Relaxed structures from a DFT study of Cu(CH3) adsorbed on Al-terminated θ-CuAl2(001)

They can include metastable forms and reference structures, such as a clean host or a free molecule. Learned potentials proposed many of the starting structures, and made any amorphous part.

A slab (Al64CCu25H3), relaxed in rev-vdW-DF2 with the first 48 atoms held:
93
Lattice="12.0884 0 0 0 12.0884 0 0 0 25" pbc="T T F"
Al 3.979 0.957 6
Al 10.023 0.957 6
Al 0.957 2.065 6
Al 7.001 2.065 6
Al 5.088 3.979 6
Al 11.132 3.979 6
Al 2.065 5.088 6
Al 8.11 5.088 6
Al 3.979 7.001 6
Al 10.023 7.001 6
Al 0.957 8.11 6
Al 7.001 8.11 6
Al 5.088 10.023 6
Al 11.132 10.023 6
Al 2.065 11.132 6
Al 8.11 11.132 6
Cu 0 0 7.218
Cu 6.044 0 7.218
Cu 3.022 3.022 7.218
Cu 9.066 3.022 7.218
Cu 0 6.044 7.218
Cu 6.044 6.044 7.218
Cu 3.022 9.066 7.218
Cu 9.066 9.066 7.218
Al 2.065 0.957 8.435
Al 8.11 0.957 8.435
Al 5.088 2.065 8.435
Al 11.132 2.065 8.435
Al 0.957 3.979 8.435
Al 7.001 3.979 8.435
Al 3.979 5.088 8.435
Al 10.023 5.088 8.435
Al 2.065 7.001 8.435
Al 8.11 7.001 8.435
Al 5.088 8.11 8.435
Al 11.132 8.11 8.435
Al 0.957 10.023 8.435
Al 7.001 10.023 8.435
Al 3.979 11.132 8.435
Al 10.023 11.132 8.435
Cu 0 0 9.653
Cu 6.044 0 9.653
Cu 3.022 3.022 9.653
Cu 9.066 3.022 9.653
Cu 0 6.044 9.653
Cu 6.044 6.044 9.653
Cu 3.022 9.066 9.653
Cu 9.066 9.066 9.653
Al 10.005 0.945 10.807
Al 3.969 0.956 10.823
Al 0.916 2.082 10.803
Al 5.117 3.971 10.795
Al 2.068 5.096 10.821
Al 8.122 5.092 10.82
Al 3.971 6.991 10.831
Al 10.024 6.987 10.805
Al 0.94 8.119 10.825
Al 6.996 8.142 10.813
Al 5.105 10.04 10.828
Al 11.131 10.023 10.838
Al 2.071 11.145 10.815
Al 8.112 11.147 10.777
Al 7.004 2.053 10.877
Al 11.104 3.986 10.859
Cu 9.024 2.977 12.03
Cu 12.054 0.007 12.135
Cu 2.991 3.029 12.114
Cu 6.062 6.09 12.125
Cu 3.03 9.062 12.133
Cu 9.072 9.063 12.117
Cu 6.049 0.063 12.17
Cu 12.068 6.021 12.151
Al 8.231 6.919 13.046
Al 9.857 11.254 13.033
Al 2.058 0.939 13.101
Al 5.116 2.211 13.065
Al 0.874 3.889 13.079
Al 4.001 5.089 13.125
Al 2.122 6.932 13.095
Al 11.162 8.128 13.116
Al 5.196 8.238 13.079
Al 0.922 9.99 13.106
Al 3.927 11.182 13.103
Al 7.016 4.087 13.232
Al 7.062 10.112 13.163
Al 11.055 2.027 13.256
Al 10.084 4.998 13.36
Al 7.983 1.011 13.512
Cu 9.02 3.053 14.43
C 7.947 1.507 15.567
H 6.873 1.515 15.808
H 8.424 0.62 16.01
H 8.357 2.368 16.161

A slab (Al64CCu25H3), relaxed in rev-vdW-DF2 with the first 48 atoms held:
93
Lattice="12.0884 0 0 0 12.0884 0 0 0 25" pbc="T T F"
Al 3.979 0.957 6
Al 10.023 0.957 6
Al 0.957 2.065 6
Al 7.001 2.065 6
Al 5.088 3.979 6
Al 11.132 3.979 6
Al 2.065 5.088 6
Al 8.11 5.088 6
Al 3.979 7.001 6
Al 10.023 7.001 6
Al 0.957 8.11 6
Al 7.001 8.11 6
Al 5.088 10.023 6
Al 11.132 10.023 6
Al 2.065 11.132 6
Al 8.11 11.132 6
Cu 0 0 7.218
Cu 6.044 0 7.218
Cu 3.022 3.022 7.218
Cu 9.066 3.022 7.218
Cu 0 6.044 7.218
Cu 6.044 6.044 7.218
Cu 3.022 9.066 7.218
Cu 9.066 9.066 7.218
Al 2.065 0.957 8.435
Al 8.11 0.957 8.435
Al 5.088 2.065 8.435
Al 11.132 2.065 8.435
Al 0.957 3.979 8.435
Al 7.001 3.979 8.435
Al 3.979 5.088 8.435
Al 10.023 5.088 8.435
Al 2.065 7.001 8.435
Al 8.11 7.001 8.435
Al 5.088 8.11 8.435
Al 11.132 8.11 8.435
Al 0.957 10.023 8.435
Al 7.001 10.023 8.435
Al 3.979 11.132 8.435
Al 10.023 11.132 8.435
Cu 0 0 9.653
Cu 6.044 0 9.653
Cu 3.022 3.022 9.653
Cu 9.066 3.022 9.653
Cu 0 6.044 9.653
Cu 6.044 6.044 9.653
Cu 3.022 9.066 9.653
Cu 9.066 9.066 9.653
Al 3.95 0.928 10.832
Al 10.031 0.941 10.821
Al 0.952 2.068 10.799
Al 7.003 2.086 10.819
Al 5.109 3.981 10.819
Al 11.15 3.967 10.811
Al 2.082 5.117 10.809
Al 8.131 5.109 10.809
Al 3.964 7.009 10.821
Al 10.025 7.002 10.823
Al 0.945 8.13 10.811
Al 6.989 8.128 10.811
Al 5.09 10.018 10.8
Al 11.152 10.011 10.811
Al 8.138 11.148 10.809
Al 2.05 11.117 10.92
Cu 6.083 0.035 12.108
Cu 9.089 3.023 12.123
Cu 3.057 3.062 12.107
Cu 0.001 6.037 12.117
Cu 6.046 6.067 12.123
Cu 9.059 9.067 12.117
Cu 0.033 12.056 12.15
Cu 2.989 9.101 12.15
Al 8.191 0.92 13.098
Al 2.064 1.109 13.148
Al 5.16 2.138 13.088
Al 11.183 2.082 13.104
Al 0.945 3.953 13.094
Al 7.009 3.987 13.112
Al 9.996 5.12 13.1
Al 3.943 5.17 13.097
Al 2.065 7.005 13.117
Al 8.144 6.973 13.099
Al 5.104 8.16 13.104
Al 11.193 8.171 13.064
Al 6.974 10.011 13.093
Al 4.126 11.136 13.146
Al 10.026 11.131 13.118
Al 0.931 9.999 13.449
Cu 2.373 11.443 14.712
C 1.103 10.174 15.679
H 1.3 9.105 15.848
H 0.036 10.378 15.85
H 1.64 10.704 16.505

A slab (Al64CCu25H3), relaxed in rev-vdW-DF2 with the first 48 atoms held:
93
Lattice="12.0884 0 0 0 12.0884 0 0 0 25" pbc="T T F"
Al 3.979 0.957 6
Al 10.023 0.957 6
Al 0.957 2.065 6
Al 7.001 2.065 6
Al 5.088 3.979 6
Al 11.132 3.979 6
Al 2.065 5.088 6
Al 8.11 5.088 6
Al 3.979 7.001 6
Al 10.023 7.001 6
Al 0.957 8.11 6
Al 7.001 8.11 6
Al 5.088 10.023 6
Al 11.132 10.023 6
Al 2.065 11.132 6
Al 8.11 11.132 6
Cu 0 0 7.218
Cu 6.044 0 7.218
Cu 3.022 3.022 7.218
Cu 9.066 3.022 7.218
Cu 0 6.044 7.218
Cu 6.044 6.044 7.218
Cu 3.022 9.066 7.218
Cu 9.066 9.066 7.218
Al 2.065 0.957 8.435
Al 8.11 0.957 8.435
Al 5.088 2.065 8.435
Al 11.132 2.065 8.435
Al 0.957 3.979 8.435
Al 7.001 3.979 8.435
Al 3.979 5.088 8.435
Al 10.023 5.088 8.435
Al 2.065 7.001 8.435
Al 8.11 7.001 8.435
Al 5.088 8.11 8.435
Al 11.132 8.11 8.435
Al 0.957 10.023 8.435
Al 7.001 10.023 8.435
Al 3.979 11.132 8.435
Al 10.023 11.132 8.435
Cu 0 0 9.653
Cu 6.044 0 9.653
Cu 3.022 3.022 9.653
Cu 9.066 3.022 9.653
Cu 0 6.044 9.653
Cu 6.044 6.044 9.653
Cu 3.022 9.066 9.653
Cu 9.066 9.066 9.653
Al 3.967 0.948 10.82
Al 10.017 0.942 10.811
Al 0.938 2.07 10.817
Al 6.987 2.071 10.81
Al 5.108 3.974 10.816
Al 11.148 3.973 10.811
Al 2.078 5.096 10.818
Al 8.116 5.102 10.81
Al 3.971 6.986 10.815
Al 10.018 6.981 10.817
Al 0.941 8.117 10.814
Al 6.992 8.122 10.819
Al 5.102 10.016 10.815
Al 11.14 10.011 10.819
Al 2.073 11.147 10.814
Al 8.114 11.152 10.817
Cu 9.067 3.021 12.025
Cu 6.047 0.017 12.135
Cu 12.071 0.004 12.135
Cu 3.024 3.022 12.124
Cu 6.061 6.04 12.134
Cu 12.084 6.028 12.135
Cu 3.022 9.066 12.124
Cu 9.066 9.066 12.124
Al 2.078 0.932 13.111
Al 5.151 2.147 13.074
Al 0.904 3.905 13.077
Al 3.966 5.112 13.11
Al 8.185 6.943 13.076
Al 2.102 6.957 13.092
Al 5.132 8.148 13.092
Al 11.157 8.124 13.11
Al 0.915 9.986 13.093
Al 6.978 10.012 13.111
Al 3.941 11.174 13.093
Al 9.944 11.19 13.075
Al 8.088 0.994 13.212
Al 11.101 2.05 13.206
Al 7.045 4.002 13.214
Al 10.039 5.051 13.208
Cu 9.077 3.013 14.437
C 9.114 2.973 16.382
H 9.514 2.009 16.727
H 8.095 3.104 16.773
H 9.754 3.785 16.757

A slab (Al64CCu25H3), relaxed in rev-vdW-DF2 with the first 48 atoms held:
93
Lattice="12.0884 0 0 0 12.0884 0 0 0 25" pbc="T T F"
Al 3.979 0.957 6
Al 10.023 0.957 6
Al 0.957 2.065 6
Al 7.001 2.065 6
Al 5.088 3.979 6
Al 11.132 3.979 6
Al 2.065 5.088 6
Al 8.11 5.088 6
Al 3.979 7.001 6
Al 10.023 7.001 6
Al 0.957 8.11 6
Al 7.001 8.11 6
Al 5.088 10.023 6
Al 11.132 10.023 6
Al 2.065 11.132 6
Al 8.11 11.132 6
Cu 0 0 7.218
Cu 6.044 0 7.218
Cu 3.022 3.022 7.218
Cu 9.066 3.022 7.218
Cu 0 6.044 7.218
Cu 6.044 6.044 7.218
Cu 3.022 9.066 7.218
Cu 9.066 9.066 7.218
Al 2.065 0.957 8.435
Al 8.11 0.957 8.435
Al 5.088 2.065 8.435
Al 11.132 2.065 8.435
Al 0.957 3.979 8.435
Al 7.001 3.979 8.435
Al 3.979 5.088 8.435
Al 10.023 5.088 8.435
Al 2.065 7.001 8.435
Al 8.11 7.001 8.435
Al 5.088 8.11 8.435
Al 11.132 8.11 8.435
Al 0.957 10.023 8.435
Al 7.001 10.023 8.435
Al 3.979 11.132 8.435
Al 10.023 11.132 8.435
Cu 0 0 9.653
Cu 6.044 0 9.653
Cu 3.022 3.022 9.653
Cu 9.066 3.022 9.653
Cu 0 6.044 9.653
Cu 6.044 6.044 9.653
Cu 3.022 9.066 9.653
Cu 9.066 9.066 9.653
Al 3.972 0.942 10.811
Al 10.011 0.948 10.82
Al 0.942 2.071 10.81
Al 6.982 2.07 10.817
Al 5.103 3.972 10.811
Al 11.152 3.974 10.816
Al 2.071 5.103 10.81
Al 8.122 5.096 10.819
Al 3.974 6.981 10.817
Al 10.015 6.986 10.815
Al 0.948 8.122 10.819
Al 6.986 8.117 10.814
Al 5.096 10.011 10.819
Al 11.147 10.016 10.815
Al 8.117 11.147 10.814
Al 2.07 11.152 10.817
Cu 3.023 3.022 12.024
Cu 0.003 0.017 12.135
Cu 6.027 0.004 12.135
Cu 9.068 3.022 12.124
Cu 0.016 6.04 12.134
Cu 6.04 6.028 12.135
Cu 3.022 9.066 12.124
Cu 9.066 9.066 12.124
Al 8.122 0.933 13.111
Al 11.194 2.146 13.074
Al 6.947 3.905 13.076
Al 10.01 5.112 13.11
Al 2.14 6.944 13.076
Al 8.146 6.958 13.092
Al 5.112 8.124 13.11
Al 11.175 8.148 13.092
Al 0.933 10.011 13.111
Al 6.959 9.986 13.092
Al 3.899 11.191 13.075
Al 9.985 11.174 13.092
Al 2.044 0.995 13.212
Al 5.056 2.05 13.207
Al 0.998 4.001 13.213
Al 3.995 5.051 13.207
Cu 3.03 3.017 14.436
C 3.057 2.989 16.382
H 3.43 2.016 16.735
H 2.039 3.148 16.768
H 3.715 3.786 16.756

A slab (Al64CCu25H3), relaxed in rev-vdW-DF2 with the first 48 atoms held:
93
Lattice="12.0884 0 0 0 12.0884 0 0 0 25" pbc="T T F"
Al 3.979 0.957 6
Al 10.023 0.957 6
Al 0.957 2.065 6
Al 7.001 2.065 6
Al 5.088 3.979 6
Al 11.132 3.979 6
Al 2.065 5.088 6
Al 8.11 5.088 6
Al 3.979 7.001 6
Al 10.023 7.001 6
Al 0.957 8.11 6
Al 7.001 8.11 6
Al 5.088 10.023 6
Al 11.132 10.023 6
Al 2.065 11.132 6
Al 8.11 11.132 6
Cu 0 0 7.218
Cu 6.044 0 7.218
Cu 3.022 3.022 7.218
Cu 9.066 3.022 7.218
Cu 0 6.044 7.218
Cu 6.044 6.044 7.218
Cu 3.022 9.066 7.218
Cu 9.066 9.066 7.218
Al 2.065 0.957 8.435
Al 8.11 0.957 8.435
Al 5.088 2.065 8.435
Al 11.132 2.065 8.435
Al 0.957 3.979 8.435
Al 7.001 3.979 8.435
Al 3.979 5.088 8.435
Al 10.023 5.088 8.435
Al 2.065 7.001 8.435
Al 8.11 7.001 8.435
Al 5.088 8.11 8.435
Al 11.132 8.11 8.435
Al 0.957 10.023 8.435
Al 7.001 10.023 8.435
Al 3.979 11.132 8.435
Al 10.023 11.132 8.435
Cu 0 0 9.653
Cu 6.044 0 9.653
Cu 3.022 3.022 9.653
Cu 9.066 3.022 9.653
Cu 0 6.044 9.653
Cu 6.044 6.044 9.653
Cu 3.022 9.066 9.653
Cu 9.066 9.066 9.653
Al 3.959 0.95 10.797
Al 7.018 2.049 10.833
Al 0.917 2.072 10.797
Al 11.105 3.95 10.828
Al 5.103 3.959 10.797
Al 2.06 5.099 10.84
Al 8.127 5.104 10.801
Al 3.961 6.992 10.819
Al 10.014 6.997 10.813
Al 0.942 8.115 10.817
Al 6.994 8.146 10.818
Al 5.096 10.034 10.832
Al 11.138 10.019 10.814
Al 2.08 11.142 10.803
Al 8.14 11.184 10.824
Al 10.039 0.971 10.875
Cu 6.043 0.039 12.142
Cu 2.954 3.049 12.118
Cu 12.08 6.017 12.139
Cu 6.039 6.086 12.113
Cu 3.019 9.073 12.125
Cu 9.071 9.11 12.13
Cu 0.028 12.075 12.072
Cu 9.029 2.983 12.167
Al 2.048 0.956 13.123
Al 4.993 2.148 13.075
Al 0.752 3.802 13.053
Al 6.92 4.027 13.063
Al 3.955 5.126 13.103
Al 9.965 5.112 13.11
Al 2.095 6.972 13.107
Al 8.141 7.001 13.103
Al 11.158 8.128 13.111
Al 5.139 8.189 13.092
Al 0.922 9.991 13.101
Al 6.989 10.053 13.122
Al 3.919 11.187 13.103
Al 10.047 11.172 13.148
Al 11.017 1.852 13.403
Al 7.587 1.377 13.555
Cu 9.443 0.654 14.834
C 7.572 1.317 15.682
H 6.63 0.765 15.835
H 7.435 2.359 16.004
H 8.27 0.861 16.432

A slab (Al64CCu25H3), relaxed in rev-vdW-DF2 with the first 48 atoms held:
93
Lattice="12.0884 0 0 0 12.0884 0 0 0 25" pbc="T T F"
Al 3.979 0.957 6
Al 10.023 0.957 6
Al 0.957 2.065 6
Al 7.001 2.065 6
Al 5.088 3.979 6
Al 11.132 3.979 6
Al 2.065 5.088 6
Al 8.11 5.088 6
Al 3.979 7.001 6
Al 10.023 7.001 6
Al 0.957 8.11 6
Al 7.001 8.11 6
Al 5.088 10.023 6
Al 11.132 10.023 6
Al 2.065 11.132 6
Al 8.11 11.132 6
Cu 0 0 7.218
Cu 6.044 0 7.218
Cu 3.022 3.022 7.218
Cu 9.066 3.022 7.218
Cu 0 6.044 7.218
Cu 6.044 6.044 7.218
Cu 3.022 9.066 7.218
Cu 9.066 9.066 7.218
Al 2.065 0.957 8.435
Al 8.11 0.957 8.435
Al 5.088 2.065 8.435
Al 11.132 2.065 8.435
Al 0.957 3.979 8.435
Al 7.001 3.979 8.435
Al 3.979 5.088 8.435
Al 10.023 5.088 8.435
Al 2.065 7.001 8.435
Al 8.11 7.001 8.435
Al 5.088 8.11 8.435
Al 11.132 8.11 8.435
Al 0.957 10.023 8.435
Al 7.001 10.023 8.435
Al 3.979 11.132 8.435
Al 10.023 11.132 8.435
Cu 0 0 9.653
Cu 6.044 0 9.653
Cu 3.022 3.022 9.653
Cu 9.066 3.022 9.653
Cu 0 6.044 9.653
Cu 6.044 6.044 9.653
Cu 3.022 9.066 9.653
Cu 9.066 9.066 9.653
Al 3.965 0.952 10.815
Al 10.015 0.954 10.821
Al 0.94 2.106 10.803
Al 6.991 2.082 10.825
Al 5.087 3.981 10.839
Al 2.076 5.105 10.807
Al 8.123 5.087 10.805
Al 3.963 6.999 10.777
Al 10.017 6.989 10.82
Al 6.968 8.114 10.813
Al 5.069 10.006 10.829
Al 11.139 9.993 10.795
Al 2.066 11.141 10.823
Al 8.119 11.139 10.831
Al 11.125 4.006 10.86
Al 0.969 8.107 10.877
Cu 0.043 6.087 12.029
Cu 12.082 0.031 12.114
Cu 3.014 3.057 12.136
Cu 6.046 6.038 12.117
Cu 9.019 9.049 12.124
Cu 6.048 12.081 12.133
Cu 9.089 3.042 12.151
Cu 2.959 9.062 12.171
Al 3.852 5.257 13.033
Al 8.189 6.88 13.046
Al 8.179 0.899 13.094
Al 2.083 0.965 13.102
Al 5.12 2.101 13.105
Al 11.223 2.149 13.078
Al 6.983 3.949 13.116
Al 6.871 9.913 13.079
Al 0.811 9.995 13.066
Al 10.022 11.109 13.125
Al 3.928 11.184 13.103
Al 4.996 8.047 13.165
Al 11.022 8.098 13.231
Al 0.995 4.059 13.257
Al 10.109 5.028 13.36
Al 2.006 7.133 13.516
Cu 12.052 6.093 14.428
C 1.507 7.168 15.569
H 1.502 8.241 15.813
H 2.391 6.686 16.014
H 0.642 6.76 16.158
